Relaxed structures: F-43m AlP(110) on Fdd2 Au2O3(110)

3 cells of AlP(110) on 2 of Au2O3(110), with [1-10] along [001]; the film is strained by +1.5% and −0.4% in the plane and −0.4% along its normal. The learned potential PET-MAD placed the film on the substrate, for up to three pairs of terminations. DFT then relaxed up to 6 Å on each side of the interface, with the rest of the substrate held and the rest of the film rigid, and the same atoms of each slab alone.

The interface (30 Al, 48 Au, 72 O and 30 P atoms), relaxed in r2SCAN+rVV10:
180
Lattice="3.8468 0 0 0 16.63 0 0 0 56" pbc="T T F"
O 0.167 3.611 6.713
O 0.167 11.926 6.713
Au 0.316 5.36 7.612
Au 0.316 13.675 7.612
O 3.359 1.013 7.854
O 3.359 9.328 7.854
Au 2.754 2.865 8.032
Au 2.754 11.18 8.032
O 2.236 5.011 8.076
O 2.236 13.326 8.076
O 0.481 6.811 9.097
O 0.481 15.126 9.097
Au 0.859 0.483 9.219
Au 0.859 8.798 9.219
O 1.38 2.389 9.479
O 1.38 10.704 9.479
Au 1.891 5.619 10.034
Au 1.891 13.934 10.034
O 2.157 0.024 10.663
O 3.134 4.237 10.674
O 2.157 8.339 10.663
O 3.134 12.552 10.674
Au 1.898 2.879 11.389
Au 1.898 11.194 11.389
O 1.437 6.025 11.937
O 1.437 14.34 11.937
Au 0.94 7.958 12.149
Au 0.94 16.273 12.149
O 0.482 1.623 12.209
O 0.482 9.938 12.209
O 2.405 3.504 13.254
Au 2.864 5.484 13.314
O 2.405 11.819 13.254
Au 2.864 13.799 13.314
O 3.367 7.418 13.551
O 3.367 15.733 13.551
Au 3.825 2.235 14.059
Au 3.825 10.55 14.059
O 1.222 0.893 14.77
O 0.26 5.05 14.77
O 1.222 9.208 14.77
O 0.26 13.365 14.77
Au 3.825 7.865 15.481
Au 3.825 16.18 15.481
O 3.367 2.683 15.989
O 3.367 10.998 15.989
Au 2.864 4.617 16.226
Au 2.864 12.932 16.226
O 2.405 6.597 16.286
O 2.405 14.912 16.286
O 0.482 0.162 17.331
O 0.482 8.477 17.331
Au 0.94 2.143 17.391
Au 0.94 10.458 17.391
O 1.444 4.077 17.628
O 1.444 12.392 17.628
Au 1.902 7.209 18.136
Au 1.902 15.524 18.136
O 2.184 1.709 18.847
O 3.146 5.867 18.847
O 2.184 10.024 18.847
O 3.146 14.182 18.847
Au 1.902 4.524 19.558
Au 1.902 12.839 19.558
O 1.444 7.656 20.066
O 1.444 15.971 20.066
Au 0.94 1.275 20.303
Au 0.94 9.59 20.303
O 0.482 3.256 20.362
O 0.482 11.571 20.362
O 2.405 5.136 21.407
O 2.405 13.451 21.407
Au 2.864 7.116 21.467
Au 2.864 15.431 21.467
O 3.367 0.735 21.704
O 3.367 9.05 21.704
Au 3.825 3.868 22.212
Au 3.825 12.183 22.212
O 1.222 2.525 22.923
O 0.26 6.683 22.923
O 1.222 10.84 22.923
O 0.26 14.998 22.923
Au 3.825 1.183 23.634
Au 3.825 9.498 23.634
O 3.367 4.315 24.142
O 3.367 12.63 24.142
Au 2.864 6.249 24.379
O 2.405 8.229 24.439
Au 2.864 14.564 24.379
O 2.405 16.544 24.439
O 0.471 1.772 25.463
Au 0.969 3.747 25.496
O 0.539 10.126 25.47
Au 0.927 12.12 25.531
O 1.489 5.682 25.746
O 1.426 14.07 25.83
Au 2.022 8.879 26.27
Au 1.81 0.505 26.356
O 2.233 3.218 26.876
O 3.297 7.552 26.926
O 2.216 11.682 26.905
O 2.966 15.866 27.381
Au 2.018 6.225 27.598
Au 1.788 14.348 27.866
O 1.234 1.041 28.246
O 1.857 9.3 28.2
O 0.659 4.948 28.301
Au 1.029 3.025 28.403
Au 1.264 11.1 28.487
O 0.492 12.946 28.677
O 2.335 6.934 29.459
Au 2.879 0.37 29.602
O 2.289 14.458 29.826
Au 3.409 8.656 29.904
O 3.703 2.938 30.078
Au 3.802 5.76 30.202
Al 3.508 13.25 30.234
O 0.697 10.386 30.382
O 2.55 11.954 31.017
O 1.472 4.753 31.335
P 1.089 11.609 31.445
Al 0.832 3.041 31.485
Au 0.262 15.64 31.522
P 1.866 0.831 31.663
Al 3.662 7.427 32.038
P 1.739 6.064 32.392
P 3.411 9.059 33.736
Al 1.453 10.474 33.651
P 3.757 14.692 33.726
P 3.786 3.387 33.788
Al 1.872 16.086 33.757
Al 1.856 4.713 34.225
P 1.723 11.822 35.623
Al 3.669 13.237 35.627
P 1.812 0.744 35.739
Al 3.74 2.076 35.733
Al 3.601 7.724 35.705
P 1.697 6.367 35.843
P 3.663 3.517 37.635
Al 1.739 4.903 37.635
P 3.663 9.06 37.635
Al 1.739 10.446 37.635
P 3.663 14.604 37.635
Al 1.739 15.99 37.635
P 1.739 0.746 39.56
Al 3.663 2.131 39.56
P 1.739 6.289 39.56
Al 3.663 7.675 39.56
P 1.739 11.832 39.56
Al 3.663 13.218 39.56
P 3.663 3.517 41.484
Al 1.739 4.903 41.484
P 3.663 9.06 41.484
Al 1.739 10.446 41.484
P 3.663 14.604 41.484
Al 1.739 15.99 41.484
P 1.739 0.746 43.409
Al 3.663 2.131 43.409
P 1.739 6.289 43.409
Al 3.663 7.675 43.409
P 1.739 11.832 43.409
Al 3.663 13.218 43.409
P 3.666 3.494 45.346
Al 1.742 4.885 45.304
P 3.666 9.037 45.346
Al 1.742 10.428 45.304
P 3.666 14.581 45.346
Al 1.742 15.972 45.304
P 1.746 0.746 47.232
P 1.746 6.289 47.232
P 1.746 11.832 47.232
Al 3.67 2.126 47.324
Al 3.67 7.669 47.324
Al 3.67 13.212 47.324
Al 1.742 4.492 48.716
Al 1.742 10.035 48.716
Al 1.742 15.578 48.716
P 3.667 3.379 49.329
P 3.667 8.922 49.329
P 3.667 14.466 49.329

The strained slab of F-43m AlP(110) alone (30 Al and 30 P atoms), relaxed in r2SCAN+rVV10:
60
Lattice="3.8468 0 0 0 16.63 0 0 0 30.72" pbc="T T F"
P 1.743 0.594 6.549
P 1.743 6.139 6.55
P 1.743 11.682 6.549
Al 3.666 1.709 7.159
Al 3.666 7.253 7.158
Al 3.667 12.797 7.158
P 3.669 3.505 8.647
Al 1.747 4.891 8.557
P 3.669 9.048 8.647
Al 1.747 10.434 8.556
P 3.669 14.591 8.647
Al 1.747 15.977 8.557
P 1.747 0.709 10.541
P 1.747 6.252 10.541
P 1.747 11.795 10.54
Al 3.672 2.104 10.579
Al 3.672 7.647 10.578
Al 3.672 13.191 10.579
P 3.67 3.503 12.478
Al 1.747 4.889 12.478
P 3.67 9.046 12.478
Al 1.747 10.432 12.478
P 3.67 14.59 12.478
Al 1.747 15.976 12.478
P 1.747 0.732 14.402
Al 3.67 2.117 14.402
P 1.747 6.275 14.402
Al 3.67 7.661 14.402
P 1.747 11.818 14.402
Al 3.67 13.204 14.402
P 3.67 3.503 16.327
Al 1.747 4.889 16.327
P 3.67 9.046 16.327
Al 1.747 10.432 16.327
P 3.67 14.59 16.327
Al 1.747 15.976 16.327
P 1.747 0.732 18.251
Al 3.67 2.117 18.251
P 1.747 6.275 18.251
Al 3.67 7.661 18.251
P 1.747 11.818 18.251
Al 3.67 13.204 18.251
Al 1.75 4.871 20.147
Al 1.75 10.415 20.147
Al 1.75 15.958 20.147
P 3.673 3.48 20.189
P 3.673 9.023 20.189
P 3.673 14.567 20.189
P 1.754 0.732 22.075
P 1.754 6.275 22.075
P 1.754 11.818 22.075
Al 3.678 2.112 22.166
Al 3.678 7.655 22.166
Al 3.678 13.198 22.166
Al 1.75 4.478 23.559
Al 1.75 10.021 23.559
Al 1.75 15.564 23.559
P 3.674 3.365 24.171
P 3.674 8.908 24.171
P 3.674 14.452 24.171
